Relaxed structures from a DFT study of P on Si's site next to interstitial H in Si2N2O (Cmc21)

They can include metastable forms, forms that only their symmetry keeps from distorting, and reference structures, such as a clean host or a free molecule. Many lattices were held, and may come from another functional. Learned potentials proposed many of the starting structures, and made any amorphous part.

A supercell with the defect (1 H, 64 N, 32 O, 1 P and 63 Si atoms, charge -1, net moment 1 μB), relaxed in HSE06:
161
Lattice="4.4423 8.2515 -9.7118 -4.4423 -8.2515 -9.7118 -13.327 -2.7505 0" pbc="T T T"
N -1.94 -0.683 -18.672
Si -11.74 -3.589 -16.984
Si -10.466 -0.838 -16.987
Si -7.318 -0.82 -17.005
Si -1.566 -0.827 -16.998
O -13.32 -3.904 -16.762
O -8.889 -1.147 -16.758
N -11.382 -2.078 -16.228
N -6.409 -2.072 -16.245
N -2.486 -2.071 -16.242
N -6.942 0.679 -16.235
N -1.958 0.68 -16.249
Si -10.433 -4.704 -14.593
Si -7.322 -4.667 -14.568
Si -6.033 -1.936 -14.576
Si -2.883 -1.931 -14.578
Si -10.472 0.787 -14.563
Si -7.317 0.824 -14.57
Si -1.622 0.845 -14.572
Si -11.804 -1.977 -14.545
O -8.888 -4.291 -14.351
O -4.46 -1.667 -14.351
O -8.897 1.103 -14.32
O -0.046 1.137 -14.338
N -10.731 -6.233 -13.86
N -11.552 -3.567 -13.922
N -6.411 -3.43 -13.805
N -2.466 -3.423 -13.807
N -10.852 -0.728 -13.815
N -6.902 -0.67 -13.815
N -2.104 -0.617 -13.802
N -6.422 2.085 -13.81
N -2.515 2.098 -13.808
P -12.745 -4.579 -13.125
Si -7.282 -0.825 -12.15
Si -7.32 -6.351 -12.144
Si -10.409 -6.289 -12.119
Si -6.033 -3.595 -12.137
Si -2.878 -3.582 -12.142
Si -10.436 -0.828 -12.141
Si -1.722 -0.754 -12.139
Si -6.048 1.94 -12.142
Si -2.909 1.967 -12.14
Si -1.572 4.686 -12.141
Si 1.577 4.671 -12.138
O -8.85 -6.81 -11.968
O -13.425 -3.625 -11.985
O -8.85 -1.115 -11.956
O -4.453 -3.924 -11.923
O -4.476 1.648 -11.918
O 0 4.358 -11.901
H -11.059 -3.01 -11.626
N -15.277 -7.566 -11.379
N -11.371 -7.564 -11.397
N -10.634 -4.837 -11.373
N -6.973 -4.829 -11.38
N -6.374 -2.075 -11.386
N -2.534 -2.065 -11.378
N -10.826 0.685 -11.388
N -6.93 0.679 -11.384
N -6.407 3.44 -11.376
N -2.506 3.458 -11.381
N 1.945 6.185 -11.387
N -11.259 -2.038 -11.333
N -2.064 0.714 -11.344
Si -10.426 -4.69 -9.752
Si -16.19 -10.175 -9.703
Si -14.892 -7.424 -9.709
Si -11.739 -7.401 -9.728
Si -6.004 -7.424 -9.712
Si -7.33 -4.679 -9.697
Si -11.74 -1.953 -9.723
Si -6.012 -1.934 -9.712
Si -2.874 -1.92 -9.697
Si -10.469 0.813 -9.709
Si -7.318 0.814 -9.717
Si -1.574 0.838 -9.707
Si -6.02 3.573 -9.708
Si -2.867 3.589 -9.706
Si -1.575 6.343 -9.714
Si 1.576 6.33 -9.713
O -13.324 -7.105 -9.479
O -4.433 -7.105 -9.454
O -8.89 1.131 -9.473
O 0.002 1.136 -9.51
O -4.445 3.889 -9.469
O 0.002 6.649 -9.468
O -4.445 -1.596 -9.448
O -8.864 -4.352 -9.325
N -15.272 -8.931 -8.951
N -11.383 -8.923 -8.962
N -6.932 -6.191 -8.958
N -11.36 -3.442 -8.952
N -6.362 -3.447 -8.967
N -2.491 -3.431 -8.953
N -6.947 -0.697 -8.967
N -1.95 -0.675 -8.952
N -6.387 2.054 -8.972
N -6.932 4.819 -8.95
N -1.951 4.833 -8.957
N 1.951 4.824 -8.958
N -10.838 -6.183 -8.932
N -10.871 -0.668 -8.932
N -2.471 2.091 -8.943
Si -10.465 -6.324 -7.282
Si -7.323 -6.33 -7.291
Si -11.739 -3.58 -7.298
Si -6.01 -3.586 -7.292
Si -2.862 -3.581 -7.28
Si -10.469 -0.827 -7.281
Si -7.318 -0.841 -7.293
Si -1.56 -0.827 -7.283
Si -5.997 1.901 -7.305
Si -2.855 1.925 -7.281
Si -1.578 4.678 -7.287
Si 1.575 4.672 -7.287
O -4.424 1.578 -7.067
O -8.89 -6.648 -7.023
O -13.318 -3.893 -7.043
O -4.436 -3.896 -7.036
O -8.891 -1.146 -7.05
O -0.002 4.366 -7.048
N -6.352 3.41 -6.566
N -15.281 -7.58 -6.525
N -10.84 -4.822 -6.517
N -6.935 -4.823 -6.532
N -11.378 -2.073 -6.519
N -6.393 -2.082 -6.536
N -2.477 -2.075 -6.528
N -10.839 0.682 -6.52
N -6.914 0.659 -6.549
N -1.938 0.68 -6.527
N -2.494 3.433 -6.526
Si -10.47 -4.665 -4.855
Si -7.322 -4.657 -4.865
Si -11.757 -1.919 -4.854
Si -6.005 -1.933 -4.865
Si -2.854 -1.936 -4.857
Si -10.439 0.823 -4.856
Si -7.26 0.803 -4.869
Si -1.575 0.831 -4.854
O -8.852 1.056 -4.66
O -8.895 -4.339 -4.619
O -4.429 -1.625 -4.635
O -0.003 1.147 -4.608
N -11.38 -3.421 -4.091
N -6.387 -3.432 -4.103
N -2.488 -3.447 -4.099
N -10.846 -0.673 -4.092
N -6.914 -0.7 -4.103
N -1.947 -0.682 -4.1
N -2.49 2.081 -4.106
Si -11.758 -3.567 -2.423
Si -10.454 -0.823 -2.426
Si -7.299 -0.81 -2.431
Si -1.571 -0.825 -2.427
O -13.327 -3.906 -2.189
O -8.88 -1.143 -2.202
N -11.378 -2.063 -1.665
N -6.386 -2.062 -1.673
N -1.907 0.688 -1.676
